Relaxed surfaces of InV3Mg4P16O48 (P-1)

Miller indices refer to the conventional cell with roughly a = 11.9 Å, b = 8.3 Å, c = 10.2 Å, alpha = 90.0°, beta = 119.2°, gamma = 90.0°. A slab's termination, or an adsorbate's site, needn't be the most stable one. Unless it was free, the lattice is the bulk crystal's, which may come from another functional.

A (100) slab (1 In, 4 Mg, 48 O, 16 P and 3 V atoms, net moment 2 μB), relaxed in r2SCAN+U with the first 22 atoms held:
72
Lattice="8.3418 0 0 0.0433 10.2904 0 0 0 26.1626" pbc="T T F"
O 2.892 3.935 11.293
O 1.181 9.086 11.254
O 0.829 2.676 12.008
O 3.323 7.974 11.988
P 1.922 3.722 12.541
P 2.144 8.917 12.513
O 5.57 10.237 12.545
O 6.803 5.118 12.604
O 1.327 5.022 12.881
O 2.657 10.246 12.881
V 4.098 1.462 13.081
V 8.29 6.607 13.081
O 5.581 2.968 13.281
O 6.912 8.192 13.281
O 2.668 2.977 13.618
P 6.095 4.297 13.65
O 1.436 8.095 13.559
P 6.317 9.492 13.622
O 7.367 0.248 14.154
O 4.915 5.24 14.175
O 7.058 4.128 14.908
O 5.347 9.279 14.869
O 2.647 7.877 7.259
O 1.313 2.956 7.446
In 8.322 4.604 7.643
O 2.63 0.8 8.042
P 2.073 2.086 8.407
O 1.539 5.814 8.374
P 2.054 7.234 8.411
O 3.251 3.068 9.013
O 0.791 8.129 8.986
O 1.118 1.914 9.723
O 2.99 7.18 9.723
O 8.064 4.023 10.111
O 4.424 9.264 10.101
O 5.154 4.087 10.224
O 7.272 9.214 10.195
P 3.991 3.188 10.378
P 0.085 8.315 10.361
Mg 5.815 0.263 10.569
P 0.016 2.614 10.592
Mg 6.532 5.443 10.641
P 4.117 7.887 10.56
O 7.199 1.712 10.771
O 5.229 6.917 10.757
O 4.248 1.823 11.004
O 8.159 6.95 11.014
O 0.098 6.244 15.169
O 3.946 1.109 15.258
O 3.008 6.303 15.434
O 0.941 1.198 15.457
Mg 2.306 2.567 15.502
Mg 1.634 7.816 15.522
P 8.167 0.225 15.572
P 4.205 5.46 15.593
P 8.179 4.882 15.785
P 4.248 9.987 15.795
O 3.079 9.099 15.925
O 0.993 3.981 15.985
O 0.174 9.115 15.959
O 3.958 4.085 16.243
O 5.355 6.234 16.345
O 7.043 0.891 16.488
O 7.427 5.033 17.158
O 4.977 10.019 17.186
P 6.282 6.09 17.681
P 6.186 0.564 17.812
V 4.654 3.553 18.115
O 6.857 7.362 18.05
O 5.535 1.898 18.152
O 5.452 5.248 18.631
O 6.941 10.146 18.849

A (110) slab (2 In, 8 Mg, 96 O, 32 P and 6 V atoms, net moment 6.7 μB), relaxed in r2SCAN+U with the first 62 atoms held:
144
Lattice="10.2905 0 0 4.3694 13.3529 0 0 0 28.1536" pbc="T T F"
O 8.126 4.286 11.725
O 5.027 11.137 11.785
P 6.772 3.795 12.011
O 3.947 8.915 12.007
P 3.73 10.495 12.037
O 6.85 2.205 12.104
P 1.535 3.715 12.141
O 1.901 0.391 12.247
P 8.926 10.347 12.176
P 6.202 0.751 12.31
O 11.007 4.968 12.291
O 9.24 7.038 12.307
P 3.219 7.521 12.33
O 8.101 11.603 12.285
P 0.518 0.967 12.443
P 7.867 7.635 12.487
O 10.939 2.532 12.744
O 2.885 3.754 12.729
O 4.781 0.912 12.792
O 7.988 9.195 12.766
O 10.257 10.314 12.802
O 12.122 7.799 12.86
O 4.143 6.68 13.1
O 11.511 13.284 13.083
O 6.077 4.327 13.237
O 13.278 10.861 13.297
O 9.918 0.391 13.457
O 6.961 7.088 13.501
Mg 10.657 6.443 13.777
Mg 7.707 13.049 13.767
In 4.44 2.865 14.077
V 11.769 9.541 14.077
Mg 5.542 6.033 14.387
Mg 12.882 12.639 14.377
O 9.251 5.338 14.697
O 6.287 11.994 14.653
O 2.802 1.402 14.916
O 10.261 8.221 14.856
O 12.028 5.798 15.071
O 9.105 12.402 15.053
O 11.417 11.283 15.293
O 5.994 1.975 15.425
O 8.231 3.197 15.41
O 4.098 4.817 15.362
O 2.991 8.768 15.351
O 5.26 9.887 15.388
P 8.361 4.762 15.71
P 5.382 11.447 15.667
P 2.677 4.978 15.844
P 10.03 11.561 15.823
O 4.008 12.044 15.847
O 8.163 0.761 15.863
O 6.978 5.338 15.907
O 5.147 7.479 15.868
P 7.344 2.014 16.012
O 2.03 3.525 16.049
P 4.323 8.735 15.978
P 2.107 1.934 16.142
P 9.518 8.587 16.116
O 9.302 10.167 16.147
O 0.753 1.443 16.428
O 8.221 7.945 16.369
In 5.66 9.403 7.477
Mg 3.367 5.066 8.148
O 1.876 3.891 8.216
O 9.27 10.65 8.235
O 5.661 0.217 8.39
O 2.72 6.826 8.433
O 4.992 4.225 8.474
O 12.274 11.008 8.497
Mg 11.768 12.835 8.489
O 6.054 7.466 8.814
O 8.959 0.49 8.855
O 0.816 1.791 8.891
O 7.069 2.762 9.002
O 8.372 8.427 8.998
O 4.061 9.592 9.064
P 11.235 3.331 9.236
P 8.434 10.015 9.244
P 5.772 3.31 9.365
P 12.998 10.072 9.393
P 10.283 0.572 9.516
O 9.918 3.941 9.497
O 8.076 6.019 9.484
P 7.344 7.317 9.526
O 7.016 10.47 9.538
O 5.228 12.724 9.453
P 4.956 0.558 9.657
P 12.286 7.247 9.675
O 12.042 8.811 9.684
O 4.718 2.117 9.779
O 10.992 6.605 9.97
O 8.058 13.244 9.985
O 1.776 3.314 10.627
O 9.2 10.003 10.672
O 6.101 0.217 10.806
O 5.773 4.067 10.813
V 9.507 5.478 10.799
O 12.991 10.77 10.848
V 6.601 12.087 10.817
O 3.05 6.926 10.861
O 10.037 1.015 11.039
O 7.104 7.676 11.087
O 9.127 4.695 17.124
O 6.13 11.453 17.095
V 9.624 0.287 17.326
O 3.125 1.652 17.331
V 6.692 6.965 17.347
O 10.509 8.297 17.335
O 10.205 12.132 17.345
O 2.771 5.434 17.375
O 7.069 2.321 17.541
O 4.077 9.116 17.508
O 5.142 5.837 18.246
O 12.638 12.421 18.184
O 11.604 10.202 18.372
O 4.184 3.571 18.478
P 3.879 5.149 18.526
P 11.372 11.756 18.49
P 8.834 5.098 18.647
O 6.284 8.585 18.61
P 5.888 11.85 18.627
O 9.236 2.005 18.702
O 5.127 13.12 18.738
P 3.444 2.198 18.787
O 8.209 6.424 18.751
P 10.501 9.05 18.764
P 4.936 9.121 18.869
P 7.77 2.411 18.97
O 9.232 9.675 19.121
O 7.781 4.004 19.168
O 4.984 10.677 19.213
O 7.21 11.826 19.301
O 4.347 1.196 19.383
O 10.122 4.812 19.388
Mg 8.904 12.615 19.354
O 2.199 2.51 19.552
O 11.217 8.107 19.687
V 10.637 2.942 19.8
O 3.131 5.504 19.78
O 10.675 12.108 19.761
O 4.055 8.519 19.916
O 7.036 1.769 20.041
Mg 2.59 7.336 19.999

A (-111) slab (2 In, 8 Mg, 96 O, 32 P and 6 V atoms, net moment 8 μB), relaxed in r2SCAN+U with the first 77 atoms held:
144
Lattice="11.2798 0 0 -4.0436 12.586 0 0 0 29.6955" pbc="T T F"
O 2.916 8.751 11.523
O -0.693 2.572 11.551
Mg 4.802 0.331 11.742
Mg 8.368 6.623 11.792
O 8.14 2.509 11.923
O 0.475 8.918 11.863
O 3.988 2.149 12.014
O 7.565 8.418 12.007
P 1.816 9.738 12.149
P 9.407 3.432 12.217
P 3.809 3.58 12.286
P 7.401 9.854 12.251
O -1.019 11.91 12.315
O 6.631 5.582 12.375
O 4.361 11.778 12.453
O 0.718 5.529 12.588
O 2.461 3.75 13.127
O 6.072 10.032 13.103
O -2.771 10.348 13.295
O 4.897 4.047 13.371
O 5.618 0.412 13.559
P 1.61 5.003 13.634
O -2.091 6.68 13.623
O 2.015 9.796 13.602
P 5.217 11.306 13.553
P -1.687 11.473 13.591
O 9.629 3.478 13.666
P 5.987 5.17 13.673
O 2.695 6.128 13.93
O 6.307 12.429 13.854
O 1.507 0.14 14.098
O 5.132 6.444 14.122
O -0.794 10.947 14.638
O 6.843 4.698 14.772
P 0.158 0.31 14.939
O 0.943 4.566 14.91
O 4.573 10.894 14.851
P 5.84 0.458 15.008
P 3.803 6.622 14.975
P -1.892 6.738 15.076
O -0.021 1.741 15.211
O 3.638 8.058 15.218
O 7.107 1.381 15.302
O -0.551 7.557 15.362
Mg 2.836 9.853 15.433
Mg -0.835 3.559 15.483
O 4.661 1.318 15.674
O 8.288 7.725 15.703
O 1.958 11.757 15.779
O 9.425 5.462 15.885
O 3.806 5.66 16.137
O 7.407 11.912 16.086
O 2.884 2.85 16.45
O 1.157 8.996 16.416
O 8.701 2.86 16.459
P 8.003 1.534 16.624
O 6.396 9.038 16.626
P 0.341 7.757 16.678
P 3.601 1.625 16.826
V 1.971 4.691 16.752
V 7.611 4.691 16.752
In -0.051 10.984 16.752
V 5.589 10.984 16.752
O 8.825 0.344 16.878
P 7.219 7.848 16.88
O 6.521 6.522 17.045
O 2.785 0.386 17.088
O 1.058 6.532 17.054
O 0.136 3.722 17.367
O 3.771 10.056 17.418
O 5.797 3.92 17.619
O -2.06 10.211 17.725
O 6.934 1.657 17.801
O -0.719 8.064 17.83
Mg 4.777 5.823 18.021
Mg -2.937 12.115 18.071
O 8.114 8.001 18.202
O 9.023 1.41 7.279
O 1.444 7.39 7.375
P 9.232 1.461 8.711
P 1.677 7.673 8.776
O -0.678 2.285 9.044
O 2.962 8.629 8.995
O 0.501 8.675 9.345
O 8.152 2.52 9.388
O 9.225 0.262 9.614
O 1.844 6.601 9.839
O 1.176 3.506 10.186
O 4.619 10.02 10.175
P 0.273 2.317 10.3
P 3.922 8.713 10.26
In 0.172 5.429 10.393
O 4.755 7.475 10.385
O -1.293 9.981 10.351
O 0.975 1.022 10.494
O 6.283 3.627 10.527
V -2.268 11.774 10.533
V 3.676 11.845 10.541
P 7.183 2.452 10.613
V 5.406 5.551 10.583
P -0.478 8.761 10.568
O 6.499 1.088 10.712
O -1.229 7.467 10.795
O 7.379 10.832 11.125
O 3.782 4.606 11.201
O 1.765 11.036 11.343
O 9.244 4.735 11.46
O 4.492 1.818 18.142
O 0.435 1.354 18.389
P 5.828 2.629 18.408
O 4.151 7.668 18.38
P -1.898 8.91 18.483
P 0.238 2.81 18.583
O 3.063 4.912 18.607
P 3.895 9.113 18.609
O 6.607 11.252 18.607
O 8.449 4.711 18.656
O 0.761 10.949 18.867
O 10.185 3.004 19.428
O 1.401 3.294 19.532
O 2.554 9.238 19.458
O 5.009 9.618 19.608
P 9.28 4.288 19.812
O 6.027 2.687 19.869
P 2.447 4.465 19.941
O -1.658 8.944 19.938
P 1.664 10.489 19.962
P 6.062 10.793 19.964
O -0.981 5.443 20.123
O 2.675 11.651 20.258
O 1.467 5.655 20.366
O 5.106 11.98 20.441
O 7.048 10.356 20.94
O 8.533 3.863 21.038
O 3.374 4.019 20.968
O 0.977 9.998 21.199
Mg 7.288 2.471 21.288
P 0.157 5.553 21.321
Mg -0.385 8.701 21.341
P 3.818 11.891 21.425
O 7.626 0.73 21.843
O -0.036 6.948 21.843
O 0.146 4.379 22.177
O 3.867 10.788 22.368
